Relaxed structures: Fm-3m LaP(100) on F-43m GaAs(110)

6 cells of LaP(100) on 5 of GaAs(110), with [01-3] along [1-11]; the film is strained by +4.4% and −1.6% in the plane and +0.0% along its normal. The learned potential PET-MAD placed the film on the substrate, for up to three pairs of terminations. DFT then relaxed up to 6 Å on each side of the interface, with the rest of the substrate held and the rest of the film rigid, and the same atoms of each slab alone.

The interface (60 As, 60 Ga, 48 La and 48 P atoms), relaxed in r2SCAN+rVV10:
216
Lattice="-7.9899 5.6497 0 -3.9949 -11.2994 0 0 0 60.48" pbc="T T F"
As -4.003 -10.071 7.38
As -7.998 -4.421 7.38
As -4.003 -4.421 7.38
As -7.998 1.229 7.38
As -4.003 1.229 7.38
Ga -6 -8.879 8.049
Ga -9.995 -3.229 8.049
Ga -6 -3.229 8.049
Ga -2.005 -3.229 8.049
Ga -6 2.421 8.049
Ga -3.996 -11.285 9.533
Ga -7.991 -5.635 9.533
Ga -3.996 -5.635 9.533
Ga -7.991 0.015 9.533
Ga -3.996 0.015 9.533
As -9.99 -7.053 9.633
As -5.995 -7.053 9.633
As -9.99 -1.403 9.633
As -5.995 -1.403 9.633
As -2 -1.403 9.633
As -3.996 -9.912 11.599
Ga -5.992 -8.489 11.63
As -7.991 -4.263 11.599
As -3.996 -4.263 11.599
Ga -9.988 -2.839 11.63
Ga -5.992 -2.839 11.63
Ga -1.998 -2.839 11.63
As -7.991 1.387 11.599
As -3.996 1.387 11.599
Ga -5.993 2.811 11.63
As -5.992 -7.062 13.612
Ga -7.99 -5.65 13.612
Ga -3.995 -5.65 13.612
As -9.987 -1.412 13.612
As -5.992 -1.412 13.612
As -1.998 -1.412 13.612
Ga -7.99 0 13.612
Ga -3.995 0 13.612
Ga 0 0 13.612
As -5.992 4.237 13.612
As -3.995 -9.887 15.61
Ga -5.992 -8.475 15.61
As -7.99 -4.237 15.61
As -3.995 -4.237 15.61
Ga -9.987 -2.825 15.61
Ga -5.992 -2.825 15.61
Ga -1.998 -2.825 15.61
As -7.99 1.412 15.61
As -3.995 1.412 15.61
Ga -5.992 2.825 15.61
As -5.992 -7.062 17.607
Ga -7.99 -5.65 17.607
Ga -3.995 -5.65 17.607
As -9.987 -1.412 17.607
As -5.992 -1.412 17.607
As -1.998 -1.412 17.607
Ga -7.99 0 17.607
Ga -3.995 0 17.607
Ga 0 0 17.607
As -5.992 4.237 17.607
As -3.995 -9.887 19.605
Ga -5.992 -8.475 19.605
As -7.99 -4.237 19.605
As -3.995 -4.237 19.605
Ga -9.987 -2.825 19.605
Ga -5.992 -2.825 19.605
Ga -1.998 -2.825 19.605
As -7.99 1.412 19.605
As -3.995 1.412 19.605
Ga -5.992 2.825 19.605
As -5.992 -7.062 21.602
Ga -7.99 -5.65 21.602
Ga -3.995 -5.65 21.602
As -9.987 -1.412 21.602
As -5.992 -1.412 21.602
As -1.998 -1.412 21.602
Ga -7.99 0 21.602
Ga -3.995 0 21.602
Ga 0 0 21.602
As -5.992 4.237 21.602
As -3.995 -9.887 23.599
Ga -5.992 -8.475 23.599
As -7.99 -4.237 23.599
As -3.995 -4.237 23.599
Ga -9.987 -2.825 23.599
Ga -5.992 -2.825 23.599
Ga -1.998 -2.825 23.599
As -7.99 1.412 23.599
As -3.995 1.412 23.599
Ga -5.992 2.825 23.599
Ga -3.985 -5.669 25.537
As -6.011 -1.316 25.492
As -5.975 -7.086 25.599
Ga -7.989 -5.679 25.602
As -9.983 -1.402 25.573
As -1.984 -1.431 25.633
Ga -3.963 -0.003 25.608
Ga -0.006 -0.004 25.633
As -6.002 4.226 25.585
Ga -8.017 0.09 25.699
Ga -6.037 -2.766 27.386
As -8.024 -4.146 27.524
As -3.996 -4.115 27.453
Ga -10.113 -2.883 27.502
Ga -5.967 -8.515 27.599
As -3.971 1.404 27.604
Ga -5.91 2.864 27.603
As -4.031 -10.034 27.746
Ga -1.95 -2.778 27.703
As -7.96 1.446 27.837
Ga -4.068 -5.971 28.895
As -5.975 -1.498 29.377
As -10.139 -1.575 29.535
As -9.686 -7.166 29.635
As -6.036 -7.081 29.574
Ga -7.746 -5.334 29.601
Ga -8.089 -0.308 29.698
Ga -4.256 0.209 29.725
As -2.135 -1.362 29.831
Ga -7.701 5.403 29.826
P -6.995 -4.372 31.822
P -2.673 -2.454 31.878
P -4.7 1.206 31.9
La -7.662 2.477 31.972
La -3.812 -5.347 32.068
P -8.607 -0.284 32.108
La -7.768 -7.202 32.161
P -10.974 -5.906 32.222
La -9.879 -3.23 32.159
La -5.84 -1.539 32.242
La -1.784 0.547 32.28
P -4.721 -8.07 32.353
P -3.786 -5.135 34.963
P -7.743 2.386 34.963
P -7.822 -7.088 35.075
La -10.778 -6.097 35.132
La -6.828 -4.266 35.093
P -9.722 -3.257 35.083
La -2.756 -2.351 35.097
P -5.772 -1.458 35.118
La -8.753 -0.432 35.095
P -1.832 0.464 35.135
La -4.795 1.383 35.123
La -4.792 -7.974 35.175
P -4.779 -7.997 38.087
La -7.775 -7.055 38.087
P -10.772 -6.114 38.087
La -3.78 -5.172 38.087
P -6.777 -4.231 38.087
La -9.773 -3.289 38.087
P -2.782 -2.347 38.087
La -5.778 -1.406 38.087
P -8.774 -0.464 38.087
La -1.783 0.477 38.087
P -4.779 1.419 38.087
La -7.775 2.361 38.087
La -4.779 -7.997 41.112
P -7.775 -7.055 41.112
La -10.772 -6.114 41.112
P -3.78 -5.172 41.112
La -6.777 -4.231 41.112
P -9.773 -3.289 41.112
La -2.782 -2.347 41.112
P -5.778 -1.406 41.112
La -8.774 -0.464 41.112
P -1.783 0.477 41.112
La -4.779 1.419 41.112
P -7.775 2.361 41.112
P -4.779 -7.997 44.136
La -7.775 -7.055 44.136
P -10.772 -6.114 44.136
La -3.78 -5.172 44.136
P -6.777 -4.231 44.136
La -9.773 -3.289 44.136
P -2.782 -2.347 44.136
La -5.778 -1.406 44.136
P -8.774 -0.464 44.136
La -1.783 0.477 44.136
P -4.779 1.419 44.136
La -7.775 2.361 44.136
La -4.779 -7.997 47.161
P -7.775 -7.055 47.161
La -10.772 -6.114 47.161
P -3.78 -5.172 47.161
La -6.777 -4.231 47.161
P -9.773 -3.289 47.161
La -2.782 -2.347 47.161
P -5.778 -1.406 47.161
La -8.774 -0.464 47.161
P -1.783 0.477 47.161
La -4.779 1.419 47.161
P -7.775 2.361 47.161
La -7.771 -7.052 50.137
La -3.776 -5.168 50.137
La -9.769 -3.285 50.137
La -5.774 -1.402 50.137
La -1.779 0.481 50.137
La -7.771 2.364 50.137
P -4.784 -7.991 50.16
P -10.777 -6.108 50.16
P -6.782 -4.225 50.16
P -2.787 -2.342 50.16
P -8.779 -0.458 50.16
P -4.784 1.425 50.16
La -4.778 -7.989 53.059
P -7.772 -7.048 53.123
La -10.77 -6.106 53.059
P -3.777 -5.165 53.123
La -6.775 -4.223 53.059
P -9.77 -3.282 53.123
La -2.78 -2.34 53.059
P -5.774 -1.399 53.123
La -8.773 -0.456 53.059
P -1.78 0.484 53.123
La -4.778 1.427 53.059
P -7.772 2.368 53.123

The strained slab of Fm-3m LaP(100) alone (48 La and 48 P atoms), relaxed in r2SCAN+rVV10:
96
Lattice="-7.9899 5.6497 0 -3.9949 -11.2994 0 0 0 34.56" pbc="T T F"
P -4.784 -7.98 6.774
La -7.782 -7.039 6.805
P -10.776 -6.097 6.774
La -3.787 -5.156 6.805
P -6.782 -4.214 6.774
La -9.779 -3.272 6.805
P -2.787 -2.331 6.774
La -5.784 -1.389 6.805
P -8.779 -0.447 6.774
La -1.789 0.494 6.805
P -4.784 1.436 6.774
La -7.782 2.377 6.805
La -4.785 -7.982 9.727
P -7.782 -7.04 9.728
La -10.778 -6.099 9.727
P -3.787 -5.157 9.728
La -6.783 -4.216 9.727
P -9.779 -3.274 9.728
La -2.788 -2.333 9.727
P -5.784 -1.39 9.728
La -8.78 -0.449 9.727
P -1.789 0.493 9.728
La -4.785 1.434 9.727
P -7.782 2.376 9.728
P -4.785 -7.984 12.743
La -7.782 -7.043 12.743
P -10.778 -6.101 12.743
La -3.787 -5.159 12.743
P -6.783 -4.218 12.743
La -9.779 -3.276 12.743
P -2.788 -2.334 12.743
La -5.784 -1.393 12.743
P -8.78 -0.451 12.743
La -1.789 0.49 12.743
P -4.785 1.432 12.743
La -7.782 2.374 12.743
La -4.785 -7.984 15.768
P -7.782 -7.043 15.768
La -10.778 -6.101 15.768
P -3.787 -5.159 15.768
La -6.783 -4.218 15.768
P -9.779 -3.276 15.768
La -2.788 -2.334 15.768
P -5.784 -1.393 15.768
La -8.78 -0.451 15.768
P -1.789 0.49 15.768
La -4.785 1.432 15.768
P -7.782 2.374 15.768
P -4.785 -7.984 18.793
La -7.782 -7.043 18.793
P -10.778 -6.101 18.793
La -3.787 -5.159 18.793
P -6.783 -4.218 18.793
La -9.779 -3.276 18.793
P -2.788 -2.334 18.793
La -5.784 -1.393 18.793
P -8.78 -0.451 18.793
La -1.789 0.49 18.793
P -4.785 1.432 18.793
La -7.782 2.374 18.793
La -4.785 -7.984 21.817
P -7.782 -7.043 21.817
La -10.778 -6.101 21.817
P -3.787 -5.159 21.817
La -6.783 -4.218 21.817
P -9.779 -3.276 21.817
La -2.788 -2.334 21.817
P -5.784 -1.393 21.817
La -8.78 -0.451 21.817
P -1.789 0.49 21.817
La -4.785 1.432 21.817
P -7.782 2.374 21.817
P -4.79 -7.979 24.817
La -7.777 -7.039 24.793
P -10.783 -6.095 24.817
La -3.783 -5.156 24.793
P -6.788 -4.212 24.817
La -9.775 -3.272 24.793
P -2.793 -2.329 24.817
La -5.78 -1.389 24.793
P -8.786 -0.445 24.817
La -1.785 0.494 24.793
P -4.791 1.438 24.817
La -7.777 2.377 24.793
La -4.784 -7.976 27.715
La -10.777 -6.093 27.715
La -6.782 -4.21 27.715
La -2.787 -2.327 27.715
La -8.779 -0.444 27.715
La -4.784 1.44 27.715
P -7.778 -7.035 27.78
P -3.783 -5.152 27.78
P -9.776 -3.269 27.78
P -5.781 -1.386 27.78
P -1.786 0.497 27.78
P -7.778 2.381 27.78
